Relaxed structures from a DFT study of a vacancy of C next to interstitial H in SiC (P63mc); 4H polytype, on the quasi-cubic site of C

They can include metastable forms, forms that only their symmetry keeps from distorting, and reference structures, such as a clean host or a free molecule. Many lattices were held, and may come from another functional. Learned potentials proposed many of the starting structures, and made any amorphous part.

A supercell with the defect (79 C, 1 H and 80 Si atoms, net moment 1 μB), relaxed in HSE06:
160
Lattice="-6.1558 10.6622 0 7.6948 -2.6655 -10.0772 -12.3116 -5.3311 0" pbc="T T T"
Si -3.072 0.008 -10.074
Si 0.013 -0.002 -10.061
Si -4.628 2.669 -10.068
Si -1.541 2.667 -10.05
Si 1.549 2.655 -10.061
Si -3.084 5.336 -10.067
Si -0.001 5.319 -10.072
C -6.165 -5.325 -8.211
C -3.083 -5.326 -8.207
C -7.696 -2.663 -8.191
C -4.625 -2.653 -8.213
C -1.532 -2.659 -8.208
C 1.541 -2.665 -8.186
C 4.62 -2.667 -8.188
C -9.236 0.002 -8.19
C -6.159 0.007 -8.191
C -3.078 0.003 -8.182
C 0.005 -0.002 -8.174
C 3.079 -0.001 -8.188
C -10.774 2.657 -8.21
C -7.698 2.669 -8.193
C -4.621 2.667 -8.179
C -1.544 2.67 -8.166
C 1.543 2.662 -8.175
C -6.157 5.334 -8.192
C -3.079 5.335 -8.177
C -0.001 5.332 -8.18
Si -4.636 -6.225 -7.608
Si -6.157 -3.55 -7.573
Si -0.002 -3.554 -7.562
Si -3.083 -3.532 -7.608
Si -7.697 -0.885 -7.562
Si -4.621 -0.882 -7.563
Si -1.54 -0.891 -7.555
Si 1.541 -0.891 -7.552
Si 4.615 -0.889 -7.564
Si -9.237 1.78 -7.564
Si -6.161 1.781 -7.556
Si 3.08 1.775 -7.555
Si -7.698 4.445 -7.574
Si -4.619 4.444 -7.553
Si 1.538 4.442 -7.555
Si -3.077 7.11 -7.553
Si 0.003 7.11 -7.556
Si -3.081 1.777 -7.548
Si 0 1.775 -7.549
Si -1.539 4.446 -7.546
C -7.703 -6.216 -5.669
C -9.236 -3.555 -5.662
C -6.162 -3.548 -5.674
C -3.093 -3.514 -5.736
C -10.772 -0.886 -5.66
C -7.699 -0.883 -5.665
C -4.626 -0.881 -5.667
C -1.543 -0.905 -5.656
C 1.536 -0.894 -5.66
C -12.301 1.789 -5.656
C -9.234 1.787 -5.665
C -6.161 1.786 -5.66
C -3.076 1.772 -5.656
C -0.001 1.77 -5.655
C -10.812 4.439 -5.735
C -4.619 4.441 -5.658
C -1.535 4.447 -5.653
C -7.709 4.453 -5.667
C -6.16 7.101 -5.664
C -3.076 7.11 -5.659
Si -9.288 5.369 -5.205
Si -6.167 -5.323 -5.056
Si -4.626 -2.657 -5.055
Si -7.7 -2.66 -5.044
Si -1.553 -2.693 -5.044
Si -12.304 0.014 -5.037
Si -9.234 0.01 -5.042
Si -6.16 0.008 -5.041
Si -3.078 -0.008 -5.038
Si -0.006 -0.012 -5.039
Si 3.072 0 -5.041
Si -13.846 2.673 -5.039
Si -10.758 2.698 -5.044
Si -7.698 2.676 -5.034
Si -4.612 2.663 -5.038
Si -1.535 2.666 -5.037
Si 1.538 2.666 -5.041
Si -6.159 5.329 -5.031
Si -3.076 5.333 -5.035
Si -4.619 7.991 -5.039
H -9.81 5.655 -3.765
C -9.251 -5.334 -3.153
C -10.777 -2.67 -3.152
C -7.706 -2.657 -3.153
C -4.637 -2.648 -3.158
C -9.229 0.018 -3.153
C -6.154 0.004 -3.151
C -0.02 -0.042 -3.15
C -10.699 2.789 -3.151
C -12.353 5.345 -3.159
C -7.755 7.868 -3.15
C -4.62 7.979 -3.151
C -12.286 0.037 -3.149
C -3.07 -0.026 -3.148
C -4.587 2.645 -3.149
C -13.838 2.676 -3.149
C -7.657 2.665 -3.146
C -1.524 2.666 -3.149
C -6.12 5.297 -3.144
C -3.061 5.329 -3.148
Si -10.79 -4.459 -2.526
Si -7.722 -4.434 -2.523
Si -12.299 -1.76 -2.526
Si -9.241 -1.768 -2.526
Si -6.17 -1.767 -2.52
Si -3.084 -1.813 -2.517
Si -13.839 0.901 -2.525
Si -7.686 0.896 -2.519
Si -4.603 0.872 -2.52
Si -1.539 0.877 -2.524
Si -10.736 0.954 -2.524
Si -6.112 3.529 -2.519
Si -15.392 3.553 -2.522
Si -12.295 3.584 -2.519
Si -3.062 3.552 -2.523
Si -9.086 3.687 -2.452
Si -7.721 6.024 -2.46
Si -4.606 6.207 -2.516
Si -10.858 6.258 -2.493
Si -6.185 8.821 -2.524
C -10.779 -4.446 -0.632
C -12.309 -1.769 -0.633
C -9.234 -1.771 -0.632
C -6.157 -1.775 -0.623
C -13.85 0.897 -0.631
C -10.764 0.906 -0.631
C -7.686 0.894 -0.625
C -4.61 0.882 -0.622
C -1.539 0.885 -0.63
C -6.144 3.547 -0.619
C -15.392 3.554 -0.626
C -12.306 3.563 -0.622
C -9.215 3.556 -0.576
C -3.075 3.555 -0.629
C -13.858 6.222 -0.625
C -10.787 6.227 -0.598
C -7.684 6.203 -0.579
C -4.614 6.214 -0.62
C -9.234 8.874 -0.621
C -6.163 8.869 -0.632
Si -10.774 -2.665 -0.019
Si -7.699 -2.663 -0.006
Si -12.311 0.012 -0.021
Si -9.227 0.009 -0.015
Si -6.153 0 0
Si -3.075 -0.008 -0.003
Si -0.004 -0.013 -0.019
Si -13.85 2.671 -0.006
Si -4.609 2.66 -0.001
Si -1.54 2.667 -0.018
Si -15.397 5.33 -0.007
Si -3.075 5.331 -0.005
Si -4.62 7.991 -0.004
